Relaxed structures from a DFT study of an extra Cl atom in amorphous Ti42Si8N50

They can include metastable forms, forms that only their symmetry keeps from distorting, and reference structures, such as a clean host or a free molecule. Many lattices were held, and may come from another functional. Learned potentials proposed many of the starting structures, and made any amorphous part.

A cell of the glass with one added Cl atom (1 Cl, 60 N, 10 Si and 50 Ti atoms), relaxed in r2SCAN:
121
Lattice="10.8807 0.1885 0.086 0.1852 11.195 0.2842 0.0834 0.2838 10.9166" pbc="T T T"
N 8.445 1.463 0.18
N 0.809 0.795 0.263
Si 5.97 9.205 0.328
Ti 6.809 4.554 0.357
Ti 0.92 9.824 0.6
Ti 1.248 2.629 0.692
N 10.101 6.994 0.701
N 6.274 10.884 0.771
N 5.81 2.873 1.05
Ti 3.228 8.553 1.04
Ti 9.419 2.855 1.303
Si 4.858 6.58 1.284
N 8.391 4.526 1.621
N 3.137 6.576 1.64
Ti 0.985 6.893 1.572
N 5.345 8.218 1.63
N 3.88 0.303 1.763
N 3.058 3.329 1.798
N 10.077 10.269 1.784
Ti 9.21 8.24 2.013
Ti 8.416 11.269 2.002
N 0.261 3.035 2.312
N 1.98 9.367 2.336
N 5.442 5.537 2.444
Ti 6.949 2.934 2.608
N 7.554 9.498 2.621
N 8.605 1.802 2.844
Ti 4.043 1.944 2.784
Ti 3.279 4.927 2.809
Si 0.428 4.682 2.931
Ti 5.923 10.863 2.889
Si 8.419 5.248 3.203
N 8.127 6.935 3.188
N 10.821 7.628 3.214
Ti 0.253 9.616 3.32
Ti 6.43 8.043 3.358
Ti 3.195 10.434 3.423
N 0.277 0.421 3.742
N 5.76 1.473 3.69
Ti 10.19 2.332 3.966
N 7.172 4.381 4.079
N 9.852 4.806 4.13
N 1.728 5.061 4.126
Si 5.684 5.291 4.109
N 3.037 0.979 4.243
N 4.88 9.651 4.162
Si 8.301 9.795 4.252
N 4.404 4.139 4.41
Ti 7.664 1.036 4.494
Si 1.465 1.012 4.829
Ti 1.222 7.163 4.773
Ti 9.388 7.434 4.818
N 5.702 6.765 5.016
N 1.016 2.64 5.232
N 0.247 8.987 5.242
Ti 4.679 0.267 5.369
Ti 5.661 2.8 5.459
Ti 2.831 3.572 5.488
N 9.166 1.841 5.72
Ti 4.497 8.543 5.729
Ti 10.23 10.987 5.716
Ti 0.469 4.606 5.78
N 2.739 7.613 5.826
Ti 8.453 4.162 5.891
N 6.53 0.966 6.149
N 8.207 6.254 6.145
N 10.903 6.725 6.308
N 1.034 0.22 6.352
Ti 1.955 9.432 6.395
Si 6.652 6.912 6.498
N 4.085 2.078 6.604
N 6.731 3.885 6.594
Ti 7.393 10.11 6.59
N 6.19 8.569 6.846
Ti 10.782 2.22 6.989
N 2.134 4.588 7.109
Ti 10.253 8.586 7.101
N 3.776 9.983 7.077
Ti 2.819 0.595 7.401
N 10.018 4.084 7.401
N 9.315 10.368 7.427
Ti 8.243 1.03 7.458
Ti 1.827 6.743 7.595
Ti 9.55 6.013 7.749
Ti 5.605 1.299 7.967
Ti 3.414 3.288 8.114
N 6.184 6.335 8.072
N 1.092 8.655 8.054
Ti 5.333 9.712 8.339
Ti 6.586 4.255 8.449
Ti 0.248 10.575 8.388
N 1.763 2.192 8.526
N 8.968 7.838 8.543
N 9.955 1.432 8.622
N 6.99 10.806 8.587
N 7.2 2.292 8.714
Ti 0.719 4.117 8.656
N 3.476 7.222 8.655
N 4.657 4.498 9.008
N 0.209 5.992 9.045
Si 4.769 6.215 9.08
Ti 2.759 9.006 9.232
Ti 8.542 9.619 9.241
Ti 8.945 3.08 9.408
N 8.196 5.06 9.5
Ti 7.465 6.997 9.532
Si 1.804 0.789 9.655
N 4.654 1.965 9.686
Ti 11.001 8.095 9.861
N 10.252 9.977 10.178
N 4.548 9.581 10.295
Cl 2.3 4.85 10.427
Ti 10.017 0.71 10.467
N 7.322 8.703 10.476
Ti 6.601 1.821 10.591
N 10.605 3.768 10.562
Ti 4.099 0.357 10.704
Ti 9.746 5.588 10.714
N 5.547 6.35 10.677
Ti 4.307 3.501 10.842
N 1.748 8.333 10.833

A cell of the glass after its guest was taken out (60 N, 10 Si and 50 Ti atoms), relaxed in r2SCAN:
120
Lattice="10.8807 0.1885 0.086 0.1852 11.195 0.2842 0.0834 0.2838 10.9166" pbc="T T T"
N 8.453 1.497 0.176
N 0.772 0.771 0.252
Si 5.976 9.217 0.328
Ti 6.805 4.557 0.362
Ti 0.901 9.826 0.601
Ti 1.281 2.583 0.689
N 10.101 7.002 0.703
N 6.292 10.896 0.774
Ti 3.224 8.57 1.029
N 5.78 2.884 1.069
Ti 9.435 2.86 1.303
Si 4.868 6.602 1.27
N 3.015 3.401 1.639
N 8.385 4.521 1.623
N 3.133 6.566 1.555
Ti 0.978 6.91 1.563
N 5.339 8.238 1.635
N 3.871 0.381 1.727
N 10.057 10.253 1.784
Ti 9.203 8.236 2.021
Ti 8.397 11.27 1.99
N 0.265 3.025 2.323
N 1.983 9.377 2.329
N 5.422 5.558 2.441
Ti 6.949 2.919 2.611
N 7.543 9.505 2.644
Ti 3.247 4.957 2.745
N 8.607 1.802 2.844
Ti 4.061 2.027 2.763
Si 0.42 4.674 2.926
Ti 5.9 10.894 2.868
Si 8.408 5.242 3.208
N 8.114 6.929 3.194
N 10.824 7.612 3.219
Ti 0.249 9.6 3.319
Ti 6.43 8.042 3.358
Ti 3.188 10.499 3.38
N 0.285 0.408 3.728
N 5.76 1.483 3.685
Ti 10.197 2.317 3.964
N 7.156 4.376 4.089
N 9.845 4.822 4.134
N 1.726 5.056 4.111
Si 5.657 5.282 4.098
N 4.856 9.688 4.148
N 3.042 1.028 4.226
Si 8.31 9.786 4.259
N 4.384 4.107 4.356
Ti 7.673 1.037 4.496
Si 1.47 1.011 4.814
Ti 1.233 7.143 4.788
Ti 9.399 7.401 4.825
N 5.696 6.75 5.019
N 1.007 2.635 5.223
N 0.26 8.97 5.241
Ti 4.688 0.277 5.345
Ti 5.666 2.807 5.454
Ti 2.839 3.543 5.482
N 9.176 1.826 5.728
Ti 4.504 8.559 5.717
Ti 10.242 10.968 5.712
Ti 0.483 4.591 5.793
N 2.753 7.623 5.819
Ti 8.42 4.184 5.92
N 6.534 0.961 6.141
N 8.202 6.232 6.19
N 1.031 0.2 6.325
N 10.916 6.706 6.328
Ti 1.955 9.413 6.403
Si 6.629 6.883 6.513
N 4.09 2.078 6.608
N 6.708 3.892 6.629
Ti 7.395 10.09 6.588
N 6.186 8.548 6.854
Ti 10.809 2.199 6.994
N 2.155 4.561 7.114
Ti 10.256 8.565 7.095
N 3.783 9.991 7.052
Ti 2.806 0.598 7.369
N 10.074 4.071 7.445
N 9.316 10.343 7.428
Ti 8.247 1.014 7.463
Ti 1.844 6.705 7.656
Ti 9.592 6.009 7.778
Ti 5.617 1.304 7.953
N 6.138 6.299 8.082
N 1.088 8.654 8.053
Ti 3.409 3.244 8.175
Ti 5.332 9.71 8.334
N 1.7 2.114 8.442
Ti 6.536 4.248 8.507
Ti 11.106 10.772 8.469
N 9.95 1.422 8.621
N 9.01 7.81 8.578
N 6.987 10.796 8.576
N 7.218 2.294 8.706
Ti 0.779 4.078 8.698
N 3.463 7.263 8.69
N 4.503 4.546 9.138
N 0.366 5.961 9.111
Si 4.735 6.242 9.124
Ti 2.742 9.075 9.243
Ti 8.544 9.598 9.246
Ti 8.96 3.094 9.395
N 8.211 5.074 9.508
Ti 7.445 6.986 9.523
Si 1.817 0.793 9.664
N 4.679 1.972 9.657
Ti 11.012 8.089 9.854
N 10.25 9.97 10.171
N 4.557 9.598 10.294
Ti 9.985 0.695 10.463
N 7.327 8.701 10.482
Ti 6.612 1.85 10.59
N 10.709 3.793 10.592
Ti 4.107 0.376 10.684
Ti 9.794 5.573 10.725
N 5.592 6.4 10.675
Ti 4.265 3.471 10.843
N 1.742 8.355 10.832

A cell of the glass after its guest was taken out (60 N, 10 Si and 50 Ti atoms), relaxed in r2SCAN:
120
Lattice="10.8807 0.1885 0.086 0.1852 11.195 0.2842 0.0834 0.2838 10.9166" pbc="T T T"
N 0.959 0.742 0.12
N 8.47 1.494 0.152
Ti 6.749 4.558 0.265
Si 6.001 9.129 0.346
Ti 1.229 2.608 0.564
Ti 0.927 9.797 0.573
N 10.08 7.005 0.683
N 6.244 10.846 0.732
N 5.831 2.885 0.966
Ti 3.227 8.498 1.02
Ti 9.364 2.902 1.305
Si 4.865 6.547 1.296
Ti 0.953 6.872 1.543
N 8.313 4.571 1.571
N 3.12 6.521 1.562
N 3.866 0.465 1.704
N 2.993 3.338 1.712
N 5.356 8.171 1.677
N 10.094 10.309 1.758
Ti 9.17 8.268 1.96
Ti 8.441 11.307 1.998
N 0.184 3.041 2.27
N 2.007 9.368 2.296
N 5.337 5.417 2.429
Ti 6.874 2.966 2.597
N 7.546 9.567 2.609
N 8.55 1.864 2.843
Ti 3.215 4.917 2.762
Ti 5.892 10.939 2.822
Ti 3.982 2.012 2.868
Si 0.383 4.662 2.919
Si 8.376 5.29 3.169
N 8.104 6.979 3.153
N 10.825 7.624 3.176
Ti 0.253 9.583 3.287
Ti 3.209 10.485 3.333
Ti 6.438 8.135 3.389
N 0.276 0.393 3.714
N 5.737 1.521 3.688
Ti 10.185 2.292 3.924
N 7.149 4.42 4.058
N 9.808 4.85 4.102
N 1.684 5.053 4.12
Si 5.622 5.267 4.104
N 4.883 9.691 4.11
Si 8.312 9.83 4.232
N 3.015 0.963 4.264
N 4.337 4.106 4.439
Ti 7.645 1.055 4.481
Si 1.437 0.999 4.825
Ti 1.222 7.123 4.761
Ti 9.41 7.461 4.79
N 5.684 6.755 4.989
N 0.956 2.633 5.185
N 0.229 8.936 5.216
Ti 4.711 0.235 5.314
Ti 5.605 2.784 5.494
Ti 2.811 3.461 5.576
N 9.144 1.823 5.698
Ti 4.492 8.536 5.678
Ti 10.225 10.93 5.684
Ti 0.473 4.604 5.798
N 2.748 7.596 5.776
Ti 8.416 4.216 5.855
N 6.529 0.946 6.141
N 8.211 6.274 6.16
N 1.023 0.21 6.333
N 10.905 6.701 6.333
Ti 1.933 9.376 6.365
N 6.693 3.929 6.542
Si 6.632 6.896 6.481
Ti 7.405 10.076 6.576
N 4.056 2.024 6.652
N 6.174 8.556 6.807
Ti 10.674 2.22 6.892
N 3.775 9.937 7.005
Ti 10.243 8.552 7.103
N 2.152 4.492 7.162
Ti 2.863 0.496 7.365
N 10.07 4.057 7.417
N 9.33 10.348 7.42
Ti 8.223 0.995 7.452
Ti 1.826 6.694 7.631
Ti 9.545 5.975 7.782
Ti 5.615 1.266 7.949
N 1.092 8.636 8.037
N 6.163 6.324 8.059
Ti 3.474 3.254 8.329
Ti 5.319 9.692 8.312
Ti 6.606 4.257 8.404
Ti 0.287 10.59 8.376
N 9.988 1.442 8.592
N 9.006 7.826 8.564
N 6.985 10.758 8.573
N 7.208 2.284 8.696
N 3.45 7.146 8.68
Ti 0.816 4.154 8.831
N 0.34 5.974 9.112
Si 4.786 6.217 9.121
N 4.749 4.485 9.198
Ti 2.756 8.992 9.235
Ti 8.972 3.093 9.334
Ti 8.564 9.613 9.261
N 8.201 5.066 9.461
Ti 7.462 7.003 9.545
Si 1.879 0.466 9.553
N 4.681 1.897 9.69
Ti 10.999 8.092 9.846
N 2.326 3.475 9.906
N 10.264 9.999 10.167
N 4.606 9.476 10.285
Ti 10.059 0.744 10.453
Ti 6.611 1.793 10.576
N 10.559 3.784 10.576
N 7.446 8.688 10.593
Ti 9.701 5.589 10.742
N 5.609 6.455 10.675
N 1.738 8.303 10.824
Ti 4.155 3.388 10.854
Ti 4.34 11.47 10.981

A cell of the glass with one added Cl atom (1 Cl, 60 N, 10 Si and 50 Ti atoms), relaxed in r2SCAN:
121
Lattice="11.0318 0.0463 0.2321 0.0464 11.0283 -0.0141 0.2326 -0.0146 11.0968" pbc="T T T"
N 0.07 0.916 0.039
Ti 2.124 1.331 0.274
N 0.768 9.074 0.445
Ti 2.796 9.222 0.507
N 4.338 1.665 0.591
N 8.227 5.118 0.677
Ti 6.273 5.053 0.92
N 2.339 6.991 0.942
Ti 6.664 1.57 0.951
N 8.624 2.113 1.237
Ti 10.752 2.463 1.567
N 1.729 2.854 1.57
N 9.561 7.613 1.65
Si 5.856 8.273 1.557
Ti 0.266 10.625 1.703
N 9.239 10.371 1.841
N 2.333 0.008 1.869
Si 9.006 5.966 1.89
N 4.215 8.897 1.866
Ti 3.597 3.458 2.038
Cl 10.915 4.963 2.022
N 5.556 6.544 2.034
Ti 0.754 7.862 2.151
Ti 4.292 0.533 2.326
Ti 3.586 7.015 2.32
N 5.752 3.827 2.504
Si 8.775 8.903 2.546
N 6.344 0.871 2.721
N 7.011 8.772 2.812
Ti 8.662 1.014 2.937
Ti 1.775 1.616 3.079
N 10.757 1.305 3.244
N 3.356 5.038 3.289
N 0.478 9.414 3.262
Ti 2.645 9.553 3.387
N 3.745 2.036 3.525
Ti 5.34 5.244 3.759
N 2.528 7.657 3.814
Ti 5.689 2.488 4.031
N 4.359 10.332 3.978
Si 8.463 5.594 4.103
Ti 6.28 10.659 4.211
Si 8.339 3.312 4.256
N 9.008 8.392 4.254
Si 7.272 8.027 4.36
Ti 2.038 5.911 4.513
Ti 0.447 10.945 4.493
N 8.214 0.141 4.61
Si 10.249 7.052 4.562
N 6.932 6.372 4.707
Ti 3.01 3.41 4.926
N 0.927 4.283 4.95
N 1.687 1.644 5.227
Ti 3.463 0.568 5.274
N 5.063 3.96 5.432
N 2.054 9.93 5.408
N 6.698 9.105 5.543
N 5.692 0.996 5.602
Ti 10.952 2.711 5.659
N 8.919 3.156 5.924
Ti 8.733 9.885 5.915
Ti 7.681 1.448 6.099
Ti 2.999 8.257 6.086
N 10.282 0.254 6.241
Ti 6.916 4.384 6.199
N 2.353 6.39 6.424
Ti 4.092 5.285 6.751
Si 9.994 7.228 6.844
Ti 6.37 7.58 6.846
Ti 4.895 2.438 6.947
Ti 1.174 4.656 6.863
Ti 0.863 9.975 6.975
Ti 5.755 10.407 6.997
N 2.957 3.637 7.091
N 4.617 8.645 7.15
N 8.311 7.172 7.232
N 10.21 8.933 7.233
N 3.652 0.684 7.308
Ti 1.948 1.864 7.31
N 7.819 10.763 7.493
N 6.915 2.671 7.578
N 11.135 2.986 7.608
N 5.9 5.694 7.573
N 10.918 6.119 7.797
Ti 9.113 3.07 7.895
N 2.004 8.757 7.979
Ti 9.69 0.144 8.219
N 0.699 0.43 8.259
Ti 1.662 6.901 8.298
Ti 8.634 8.766 8.677
Ti 3.703 9.577 8.724
Ti 6.445 4.089 8.897
N 6.715 8.205 8.95
Ti 7.145 1.021 8.976
N 8.536 4.568 8.972
Ti 7.693 6.371 9.028
N 5.472 10.799 8.983
Ti 3.96 1.148 9.238
N 4.699 3.059 9.152
Ti 2.92 4.01 9.155
N 3.203 6.043 9.22
Ti 5.026 6.929 9.233
Ti 0.236 2.132 9.342
N 9.158 1.722 9.454
N 2.206 2.246 9.507
Ti 10.297 5.551 9.548
N 9.209 7.187 9.814
N 9.928 9.85 9.856
Ti 0.872 10.386 9.957
N 0.701 6.657 10.122
N 2.869 10.731 10.147
N 6.078 5.728 10.217
N 4.336 8.51 10.181
Ti 6.181 9.49 10.261
Si 2.161 5.907 10.749
N 6.718 3.106 10.756
Ti 8.676 3.34 10.771
N 7.255 0.078 10.891
Si 4.962 3.135 10.881
Ti 10.441 8.149 10.9
Ti 9.278 0.386 11.106

A cell of the glass after its guest was taken out (60 N, 10 Si and 50 Ti atoms), relaxed in r2SCAN:
120
Lattice="11.0318 0.0463 0.2321 0.0464 11.0283 -0.0141 0.2326 -0.0146 11.0968" pbc="T T T"
N 0.052 0.956 0.05
Ti 2.111 1.376 0.276
N 0.781 9.098 0.434
Ti 2.794 9.268 0.509
N 4.328 1.704 0.596
N 8.347 5.138 0.56
Ti 6.405 5.088 0.941
Ti 6.643 1.593 0.952
N 2.277 6.93 1.001
N 8.6 2.106 1.227
Ti 10.71 2.524 1.595
N 1.663 2.926 1.593
Si 5.854 8.26 1.567
N 9.645 7.566 1.658
Ti 0.257 10.653 1.7
Si 9.393 5.736 1.815
N 9.236 10.336 1.821
N 2.322 0.041 1.869
N 4.205 8.893 1.861
Ti 3.569 3.494 2.04
N 5.533 6.547 2.056
Ti 0.731 7.86 2.118
Ti 4.277 0.564 2.329
Ti 3.573 7.011 2.333
N 5.763 3.831 2.504
Si 8.804 8.84 2.534
N 6.332 0.863 2.711
N 7.033 8.738 2.808
Ti 8.647 0.987 2.931
Ti 1.749 1.652 3.079
N 10.737 1.309 3.248
N 0.486 9.422 3.243
N 3.356 5.055 3.319
Ti 2.642 9.556 3.387
N 3.73 2.059 3.522
Ti 5.356 5.253 3.737
N 2.56 7.673 3.85
Ti 5.686 2.49 4.03
Si 8.474 5.532 3.955
N 4.347 10.356 3.965
Si 8.348 3.278 4.239
Ti 6.283 10.631 4.191
N 9.033 8.342 4.254
Si 7.294 7.978 4.357
Ti 2.011 5.928 4.522
Ti 0.444 10.944 4.487
N 8.206 0.11 4.598
Si 10.24 6.955 4.551
N 6.963 6.315 4.674
Ti 3.005 3.421 4.933
N 0.925 4.288 4.957
N 1.681 1.649 5.227
Ti 3.454 0.576 5.277
N 5.066 3.968 5.43
N 2.046 9.94 5.41
N 6.705 9.068 5.53
N 5.695 0.983 5.591
Ti 10.955 2.723 5.654
N 8.917 3.141 5.912
Ti 8.741 9.855 5.908
Ti 7.684 1.428 6.083
Ti 2.985 8.261 6.09
N 10.275 0.229 6.234
Ti 6.931 4.39 6.178
N 2.348 6.389 6.435
Ti 4.099 5.284 6.761
Ti 4.898 2.437 6.944
Ti 1.169 4.661 6.882
Si 9.988 7.179 6.851
Ti 6.372 7.582 6.886
Ti 0.849 9.966 6.972
Ti 5.753 10.397 6.981
N 2.958 3.645 7.1
N 4.598 8.681 7.127
N 8.302 7.156 7.246
N 10.215 8.893 7.206
N 3.65 0.699 7.308
Ti 1.948 1.871 7.318
N 7.824 10.745 7.481
N 6.918 2.664 7.571
N 11.13 2.984 7.602
N 5.893 5.7 7.594
N 10.907 6.096 7.847
Ti 9.103 3.077 7.886
N 1.993 8.761 7.989
Ti 9.693 0.154 8.214
N 0.698 0.437 8.255
Ti 1.645 6.903 8.321
Ti 8.632 8.767 8.664
Ti 3.695 9.586 8.725
Ti 7.147 1.002 8.944
Ti 6.439 4.096 8.877
N 8.513 4.571 8.933
N 6.695 8.2 8.938
N 5.469 10.795 8.967
Ti 7.687 6.375 9.075
Ti 3.967 1.161 9.245
N 4.715 3.06 9.157
Ti 2.929 4.021 9.173
Ti 0.229 2.147 9.347
N 3.18 6.049 9.258
Ti 5.008 6.921 9.282
N 9.153 1.725 9.44
N 2.202 2.258 9.505
Ti 10.27 5.554 9.634
N 9.202 7.221 9.823
N 9.924 9.872 9.84
Ti 0.868 10.414 9.959
N 0.681 6.683 10.146
N 4.32 8.523 10.187
N 2.868 10.76 10.155
N 6.085 5.744 10.259
Ti 6.179 9.497 10.261
N 6.706 3.189 10.812
Ti 8.674 3.343 10.757
Si 2.105 5.88 10.782
N 7.231 0.103 10.884
Si 4.952 3.186 10.896
Ti 10.429 8.177 10.921
Ti 9.256 0.381 11.109

A cell of the glass after its guest was taken out (60 N, 10 Si and 50 Ti atoms), relaxed in r2SCAN:
120
Lattice="11.0318 0.0463 0.2321 0.0464 11.0283 -0.0141 0.2326 -0.0146 11.0968" pbc="T T T"
N 0.04 0.95 0.027
Ti 2.097 1.405 0.277
N 0.823 9.065 0.448
N 4.394 1.52 0.485
Ti 2.793 9.491 0.553
Ti 6.61 1.553 0.942
Ti 6.252 5.163 1.069
N 2.175 6.404 1.25
N 8.557 2.095 1.279
Ti 10.605 2.613 1.46
N 1.578 3.017 1.548
Si 8.7 5.914 1.472
N 9.422 7.583 1.525
Ti 2.84 4.385 1.551
Si 5.797 8.283 1.592
Ti 0.25 10.702 1.718
N 2.309 0.101 1.88
N 4.154 8.902 1.863
N 9.209 10.334 1.874
N 5.417 6.586 2.127
Ti 0.753 7.904 2.151
Ti 4.252 0.663 2.385
Ti 3.51 7.115 2.432
Si 8.714 8.821 2.526
N 6.285 0.909 2.724
N 5.974 3.948 2.661
N 6.952 8.753 2.857
Ti 8.722 0.976 2.95
Ti 1.722 1.759 3.059
Si 9.712 4.852 3.217
N 10.726 1.378 3.263
N 0.492 9.455 3.252
N 3.32 5.105 3.419
Ti 2.632 9.6 3.422
N 3.736 2.07 3.594
Ti 5.288 5.292 3.81
N 2.607 7.737 4.005
N 4.343 10.387 3.953
Ti 5.698 2.54 4.059
N 8.977 8.163 4.193
Ti 6.295 10.635 4.189
Si 8.18 3.48 4.261
Si 10.222 6.812 4.432
Si 7.229 7.891 4.375
Ti 0.476 11.002 4.511
N 8.197 0.117 4.602
Ti 1.992 5.975 4.598
Ti 2.991 3.429 4.96
N 0.944 4.305 4.999
N 6.528 6.458 4.968
N 1.655 1.67 5.229
Ti 3.448 0.603 5.285
N 5.025 3.986 5.494
N 2.03 9.982 5.451
N 5.715 0.981 5.614
N 6.769 9.102 5.553
Ti 10.921 2.77 5.654
N 8.875 3.29 5.897
Ti 8.743 9.822 5.902
Ti 7.715 1.487 6.019
Ti 2.95 8.304 6.122
N 10.275 0.19 6.224
Ti 6.857 4.529 6.2
N 2.356 6.411 6.482
Si 9.947 7.016 6.774
Ti 6.362 7.514 6.797
Ti 1.152 4.644 6.918
Ti 4.057 5.279 6.908
Ti 4.923 2.424 6.974
Ti 0.758 9.887 6.957
Ti 5.814 10.401 6.987
N 2.941 3.597 7.106
N 4.606 8.63 7.134
N 10.199 8.731 7.06
N 8.269 7.019 7.214
N 3.662 0.717 7.327
Ti 1.937 1.834 7.353
N 7.857 10.766 7.478
N 6.909 2.72 7.601
N 11.092 2.999 7.625
N 5.867 5.715 7.683
N 10.896 6.039 7.844
Ti 9.008 3.133 7.862
N 1.962 8.776 8.037
Ti 9.679 0.3 8.192
N 0.68 0.403 8.237
Ti 1.628 6.903 8.317
Ti 8.706 8.747 8.625
Ti 3.705 9.595 8.723
Ti 7.102 0.994 8.933
Ti 6.399 4.119 9.002
N 6.771 8.249 8.97
N 5.467 10.777 8.957
Ti 3.02 3.987 9.132
N 8.508 4.56 9.12
Ti 7.712 6.38 9.052
Ti 3.997 1.169 9.301
N 4.756 3.036 9.255
N 3.202 6.067 9.276
Ti 5.036 6.96 9.298
Ti 0.221 2.236 9.401
N 9.124 1.761 9.46
N 2.204 2.261 9.478
Ti 10.355 5.43 9.717
N 9.245 7.188 9.794
N 9.922 9.87 9.789
Ti 0.864 10.407 9.937
N 2.842 10.798 10.136
N 0.72 6.645 10.17
N 4.315 8.569 10.217
N 6.125 5.821 10.308
Ti 6.179 9.496 10.271
Ti 8.714 3.271 10.734
Si 2.149 5.879 10.735
N 7.249 0.094 10.861
N 10.624 3.791 10.86
Ti 10.433 8.158 10.895
N 6.653 3.286 10.978
Ti 9.253 0.376 11.103
Si 4.887 3.142 11.073

A cell of the glass after its guest was taken out (60 N, 10 Si and 50 Ti atoms), relaxed in r2SCAN:
120
Lattice="11.0318 0.0463 0.2321 0.0464 11.0283 -0.0141 0.2326 -0.0146 11.0968" pbc="T T T"
N 0.054 0.998 0.046
Ti 2.126 1.418 0.306
N 0.846 9.082 0.44
N 4.413 1.524 0.505
Ti 2.81 9.499 0.521
Ti 6.603 1.561 0.968
Ti 6.185 5.295 0.971
N 2.183 6.378 1.199
N 8.561 2.086 1.303
Ti 10.611 2.563 1.468
Si 8.601 5.988 1.474
N 9.453 7.61 1.507
N 1.548 3.043 1.583
Ti 2.833 4.39 1.57
Si 5.799 8.325 1.57
Ti 0.267 10.719 1.735
N 2.32 0.102 1.892
N 4.152 8.93 1.862
N 9.256 10.4 1.851
N 5.39 6.641 2.14
Ti 0.76 7.906 2.16
Ti 4.265 0.647 2.398
Ti 3.482 7.117 2.409
Si 8.76 8.899 2.47
N 5.878 3.989 2.657
N 6.298 0.931 2.767
N 7.003 8.812 2.785
Ti 8.725 1.006 3.015
Ti 1.751 1.775 3.082
N 0.537 9.453 3.248
N 10.761 1.383 3.318
N 3.245 5.105 3.439
Ti 2.673 9.577 3.412
N 3.739 2.066 3.588
Ti 5.238 5.33 3.787
Si 8.399 5.539 3.766
N 2.47 7.697 3.91
Ti 5.64 2.592 4.018
N 4.364 10.362 4.005
N 9.059 8.364 4.171
Si 8.299 3.316 4.261
Si 7.324 8.026 4.292
Ti 6.257 10.725 4.315
Si 10.175 6.888 4.429
Ti 1.826 5.936 4.531
Ti 0.622 10.949 4.524
N 6.929 6.366 4.578
N 8.171 0.209 4.672
Ti 2.984 3.4 4.944
N 0.855 4.198 4.931
N 1.707 1.614 5.254
Ti 3.513 0.57 5.377
N 5.041 4.015 5.457
N 2.085 9.889 5.49
N 5.673 1.068 5.637
Ti 10.879 2.64 5.625
N 6.802 9.036 5.554
N 8.871 3.243 5.931
Ti 8.865 9.908 5.898
Ti 7.602 1.507 6.143
Ti 3.009 8.171 6.099
N 10.389 0.089 6.17
Ti 6.98 4.572 6.242
N 2.302 6.308 6.394
Ti 6.35 7.282 6.618
Ti 4.062 5.275 6.806
Si 9.835 6.841 6.768
Ti 1.106 4.528 6.893
Ti 4.872 2.474 6.98
N 8.177 6.392 7.022
Ti 0.707 9.724 6.966
N 2.936 3.579 7.1
N 10.035 8.554 7.113
N 4.645 8.396 7.256
N 3.619 0.771 7.397
Ti 1.896 1.767 7.387
Ti 6.27 9.817 7.371
N 8.071 10.839 7.535
N 11.014 2.769 7.63
N 6.889 2.747 7.663
N 5.813 5.602 7.687
N 10.854 5.914 7.827
Ti 9.001 3.232 7.9
Ti 9.874 0.626 8.044
N 2.016 8.644 7.958
N 0.823 0.218 8.164
Ti 1.605 6.805 8.247
Ti 3.7 9.64 8.61
N 6.855 8.37 8.701
Ti 8.864 8.96 8.662
N 5.501 10.851 8.905
Ti 7.197 1.021 8.954
Ti 6.389 4.144 9.04
Ti 7.711 6.437 8.98
Ti 2.967 3.966 9.129
Ti 4.958 7.042 9.125
N 3.213 6.047 9.226
N 4.729 3.073 9.286
N 8.474 4.618 9.268
Ti 4.021 1.167 9.354
N 9.133 1.859 9.531
N 2.169 2.252 9.485
Ti 11.222 2.434 9.735
Ti 10.321 5.443 9.735
N 9.263 7.266 9.688
N 10.01 9.912 9.86
Ti 0.874 10.474 9.983
N 0.738 6.654 10.124
N 4.352 8.624 10.149
N 2.862 10.804 10.143
Ti 6.198 9.515 10.219
N 6.133 5.999 10.263
Si 2.149 5.855 10.691
Ti 8.685 3.35 10.828
N 7.255 0.091 10.883
Ti 10.493 8.143 10.883
N 10.649 3.84 10.956
Ti 9.266 0.418 11.098
Si 4.864 3.159 11.105
N 6.62 3.374 11.071
